Relaxed surfaces of Cu3P (I-43d)

Miller indices refer to the conventional cell with roughly a = 9.3 Å. A slab's termination, or an adsorbate's site, needn't be the most stable one. Unless it was free, the lattice is the bulk crystal's, which may come from another functional.

A (100) slab (48 Cu and 16 P atoms), relaxed in RPBE with the first 24 atoms held:
64
Lattice="9.5477 0 0 0 9.5477 0 0 0 22.9966" pbc="T T F"
Cu 4.409 1.163 9.855
Cu 5.139 3.611 9.855
Cu 3.13 5.139 10.335
Cu 6.796 5.517 10.275
Cu 2.752 8.805 10.275
Cu 6.418 9.183 10.335
Cu 1.224 6.796 10.755
Cu 8.324 7.525 10.755
Cu 8.384 1.644 11.134
Cu 1.163 3.13 11.134
P 9.202 5.119 11.153
P 0.346 9.202 11.153
P 5.119 5.119 11.844
P 4.428 9.202 11.844
Cu 5.937 1.644 11.863
Cu 3.611 3.13 11.863
Cu 3.55 6.796 12.241
Cu 5.998 7.525 12.241
Cu 1.644 5.139 12.662
Cu 7.525 5.517 12.722
Cu 2.022 8.805 12.722
Cu 7.904 9.183 12.662
Cu 0.365 1.163 13.142
Cu 9.183 3.611 13.142
P 0.657 0.575 6.885
P 8.891 4.199 6.885
Cu 8.367 1.896 7.633
Cu 1.181 2.878 7.633
Cu 1.013 5.556 7.648
Cu 8.535 8.765 7.648
Cu 6.264 0.434 7.96
Cu 2.718 0.804 8.033
Cu 6.829 3.97 8.033
Cu 3.283 4.34 7.96
Cu 8.107 6.142 7.952
Cu 1.441 8.18 7.952
Cu 5.196 5.951 8.364
Cu 4.352 8.37 8.364
P 2.89 6.562 8.517
P 6.658 7.759 8.517
Cu 0.568 0.969 9.346
Cu 8.98 3.805 9.346
P 6.777 2.062 9.46
P 2.771 2.711 9.46
P 7.545 2.062 13.536
P 2.003 2.711 13.536
Cu 4.206 0.969 13.651
Cu 5.342 3.805 13.651
P 1.884 6.562 14.48
P 7.664 7.759 14.48
Cu 9.126 5.951 14.633
Cu 0.422 8.37 14.633
Cu 8.057 0.434 15.037
Cu 2.055 0.804 14.964
Cu 7.492 3.97 14.964
Cu 1.49 4.34 15.037
Cu 6.215 6.142 15.044
Cu 3.333 8.18 15.044
Cu 3.761 5.556 15.349
Cu 5.787 8.765 15.349
Cu 5.954 1.896 15.364
Cu 3.593 2.878 15.364
P 4.117 0.575 16.112
P 5.431 4.199 16.112

A (100) slab (48 Cu and 16 P atoms), relaxed in RPBE with the first 38 atoms held:
64
Lattice="9.5477 0 0 0 9.5477 0 0 0 22.9966" pbc="T T F"
P 0.657 0.575 5.635
P 8.891 4.199 5.635
Cu 8.367 1.896 6.383
Cu 1.181 2.878 6.383
Cu 1.013 5.556 6.398
Cu 8.535 8.765 6.398
Cu 6.264 0.434 6.71
Cu 3.283 4.34 6.71
Cu 8.107 6.142 6.702
Cu 1.441 8.18 6.702
Cu 2.718 0.804 6.783
Cu 6.829 3.97 6.783
Cu 5.196 5.951 7.114
Cu 4.352 8.37 7.114
P 2.89 6.562 7.267
P 6.658 7.759 7.267
Cu 0.568 0.969 8.096
Cu 8.98 3.805 8.096
P 6.777 2.062 8.21
P 2.771 2.711 8.21
Cu 4.409 1.163 8.605
Cu 5.139 3.611 8.605
Cu 6.796 5.517 9.025
Cu 2.752 8.805 9.025
Cu 3.13 5.139 9.085
Cu 6.418 9.183 9.085
Cu 1.224 6.796 9.505
Cu 8.324 7.525 9.505
Cu 8.384 1.644 9.884
Cu 1.163 3.13 9.884
P 9.202 5.119 9.903
P 0.346 9.202 9.903
Cu 5.937 1.644 10.613
Cu 3.611 3.13 10.613
P 5.119 5.119 10.594
P 4.428 9.202 10.594
Cu 3.55 6.796 10.991
Cu 5.998 7.525 10.991
Cu 1.663 5.19 11.31
Cu 7.885 9.132 11.31
Cu 7.408 5.447 11.479
Cu 2.139 8.875 11.479
Cu 0.309 1.095 11.915
Cu 9.239 3.679 11.915
P 7.577 2.094 12.27
P 1.971 2.679 12.27
Cu 4.212 0.978 12.4
Cu 5.336 3.796 12.4
P 1.899 6.57 13.176
P 7.649 7.751 13.176
Cu 9.119 5.957 13.314
Cu 0.428 8.364 13.314
Cu 8.034 0.41 13.716
Cu 2.055 0.803 13.709
Cu 7.493 3.971 13.709
Cu 1.514 4.364 13.716
Cu 6.218 6.145 13.821
Cu 3.33 8.176 13.821
Cu 5.96 1.894 14.092
Cu 3.588 2.88 14.092
Cu 3.767 5.557 14.077
Cu 5.781 8.765 14.077
P 4.12 0.58 14.858
P 5.427 4.194 14.858

A (100) slab with O added as an adsorbate (48 Cu, 1 O and 16 P atoms), relaxed in RPBE with the first 38 atoms held:
65
Lattice="9.5477 0 0 0 9.5477 0 0 0 22.9966" pbc="T T F"
P 0.657 0.575 5.635
P 8.891 4.199 5.635
Cu 8.367 1.896 6.383
Cu 1.181 2.878 6.383
Cu 1.013 5.556 6.398
Cu 8.535 8.765 6.398
Cu 6.264 0.434 6.71
Cu 3.283 4.34 6.71
Cu 8.107 6.142 6.702
Cu 1.441 8.18 6.702
Cu 2.718 0.804 6.783
Cu 6.829 3.97 6.783
Cu 5.196 5.951 7.114
Cu 4.352 8.37 7.114
P 2.89 6.562 7.267
P 6.658 7.759 7.267
Cu 0.568 0.969 8.096
Cu 8.98 3.805 8.096
P 6.777 2.062 8.21
P 2.771 2.711 8.21
Cu 4.409 1.163 8.605
Cu 5.139 3.611 8.605
Cu 6.796 5.517 9.025
Cu 2.752 8.805 9.025
Cu 3.13 5.139 9.085
Cu 6.418 9.183 9.085
Cu 1.224 6.796 9.505
Cu 8.324 7.525 9.505
Cu 8.384 1.644 9.884
Cu 1.163 3.13 9.884
P 9.202 5.119 9.903
P 0.346 9.202 9.903
Cu 5.937 1.644 10.613
Cu 3.611 3.13 10.613
P 5.119 5.119 10.594
P 4.428 9.202 10.594
Cu 3.55 6.796 10.991
Cu 5.998 7.525 10.991
Cu 1.656 5.206 11.299
Cu 7.875 9.149 11.327
Cu 7.407 5.436 11.47
Cu 2.143 8.865 11.479
Cu 0.34 1.119 11.882
Cu 9.266 3.714 11.96
Cu 5.561 3.553 12.142
P 7.57 2.171 12.293
P 1.952 2.75 12.275
Cu 4.266 1.001 12.403
P 1.932 6.666 13.121
Cu 9.131 6.018 13.301
P 7.731 7.871 13.256
Cu 0.467 8.432 13.356
Cu 8.095 0.52 13.742
Cu 2.091 0.879 13.691
Cu 7.48 4.072 13.73
Cu 1.593 4.469 13.713
Cu 6.28 6.274 13.843
Cu 3.407 8.257 13.774
Cu 3.685 3.018 13.999
Cu 3.845 5.661 13.961
Cu 5.986 1.977 14.141
Cu 5.833 8.843 14.139
P 4.152 0.693 14.831
P 5.468 4.36 14.944
O 5.512 4.334 16.464

A (100) slab with O added as an adsorbate (48 Cu, 1 O and 16 P atoms), relaxed in RPBE with the first 38 atoms held:
65
Lattice="9.5477 0 0 0 9.5477 0 0 0 22.9966" pbc="T T F"
P 0.657 0.575 5.635
P 8.891 4.199 5.635
Cu 8.367 1.896 6.383
Cu 1.181 2.878 6.383
Cu 1.013 5.556 6.398
Cu 8.535 8.765 6.398
Cu 6.264 0.434 6.71
Cu 3.283 4.34 6.71
Cu 8.107 6.142 6.702
Cu 1.441 8.18 6.702
Cu 2.718 0.804 6.783
Cu 6.829 3.97 6.783
Cu 5.196 5.951 7.114
Cu 4.352 8.37 7.114
P 2.89 6.562 7.267
P 6.658 7.759 7.267
Cu 0.568 0.969 8.096
Cu 8.98 3.805 8.096
P 6.777 2.062 8.21
P 2.771 2.711 8.21
Cu 4.409 1.163 8.605
Cu 5.139 3.611 8.605
Cu 6.796 5.517 9.025
Cu 2.752 8.805 9.025
Cu 3.13 5.139 9.085
Cu 6.418 9.183 9.085
Cu 1.224 6.796 9.505
Cu 8.324 7.525 9.505
Cu 8.384 1.644 9.884
Cu 1.163 3.13 9.884
P 9.202 5.119 9.903
P 0.346 9.202 9.903
Cu 5.937 1.644 10.613
Cu 3.611 3.13 10.613
P 5.119 5.119 10.594
P 4.428 9.202 10.594
Cu 3.55 6.796 10.991
Cu 5.998 7.525 10.991
Cu 1.669 5.162 11.3
Cu 7.862 9.202 11.316
Cu 7.45 5.511 11.483
Cu 2.063 8.763 11.507
Cu 0.404 1.109 11.823
Cu 9.249 3.642 11.899
P 7.637 2.014 12.247
Cu 3.969 1.034 12.339
P 2.065 2.612 12.281
Cu 5.233 3.887 12.459
P 7.651 7.646 12.991
Cu 9.222 5.961 13.216
P 1.992 6.53 13.154
Cu 7.475 3.962 13.635
Cu 1.595 4.308 13.688
Cu 6.151 6.148 13.73
Cu 3.434 8.191 13.724
Cu 8.216 0.389 13.779
Cu 0.696 8.213 13.838
Cu 5.996 1.834 13.914
Cu 5.872 8.772 13.897
Cu 2.02 0.902 14.062
Cu 3.664 2.856 14.224
Cu 3.775 5.534 14.191
O 0.324 0.313 14.712
P 4.237 0.555 14.797
P 5.493 4.192 14.879

A (100) slab (48 Cu and 16 P atoms), relaxed in RPBE with the first 38 atoms held:
64
Lattice="9.5477 0 0 0 9.5477 0 0 0 22.9966" pbc="T T F"
P 0.657 0.575 5.635
P 8.891 4.199 5.635
Cu 8.367 1.896 6.383
Cu 1.181 2.878 6.383
Cu 1.013 5.556 6.398
Cu 8.535 8.765 6.398
Cu 6.264 0.434 6.71
Cu 3.283 4.34 6.71
Cu 8.107 6.142 6.702
Cu 1.441 8.18 6.702
Cu 2.718 0.804 6.783
Cu 6.829 3.97 6.783
Cu 5.196 5.951 7.114
Cu 4.352 8.37 7.114
P 2.89 6.562 7.267
P 6.658 7.759 7.267
Cu 0.568 0.969 8.096
Cu 8.98 3.805 8.096
P 6.777 2.062 8.21
P 2.771 2.711 8.21
Cu 4.409 1.163 8.605
Cu 5.139 3.611 8.605
Cu 6.796 5.517 9.025
Cu 2.752 8.805 9.025
Cu 3.13 5.139 9.085
Cu 6.418 9.183 9.085
Cu 1.224 6.796 9.505
Cu 8.324 7.525 9.505
Cu 8.384 1.644 9.884
Cu 1.163 3.13 9.884
P 9.202 5.119 9.903
P 0.346 9.202 9.903
Cu 5.937 1.644 10.613
Cu 3.611 3.13 10.613
P 5.119 5.119 10.594
P 4.428 9.202 10.594
Cu 3.55 6.796 10.991
Cu 5.998 7.525 10.991
Cu 1.657 5.199 11.31
Cu 7.884 9.13 11.313
Cu 7.416 5.45 11.478
Cu 2.138 8.868 11.48
Cu 0.31 1.096 11.907
Cu 9.245 3.682 11.921
P 7.566 2.11 12.269
P 1.958 2.695 12.27
Cu 4.273 0.913 12.442
Cu 5.388 3.757 12.37
P 1.909 6.585 13.172
P 7.656 7.766 13.19
Cu 9.122 5.971 13.327
Cu 0.432 8.376 13.323
Cu 8.032 0.428 13.714
Cu 2.074 0.816 13.694
Cu 7.51 3.979 13.725
Cu 1.517 4.381 13.718
Cu 6.235 6.149 13.826
Cu 3.344 8.184 13.825
Cu 5.97 1.909 14.131
Cu 3.599 2.891 14.055
Cu 3.778 5.564 14.061
Cu 5.793 8.768 14.115
P 4.122 0.592 14.876
P 5.432 4.201 14.85
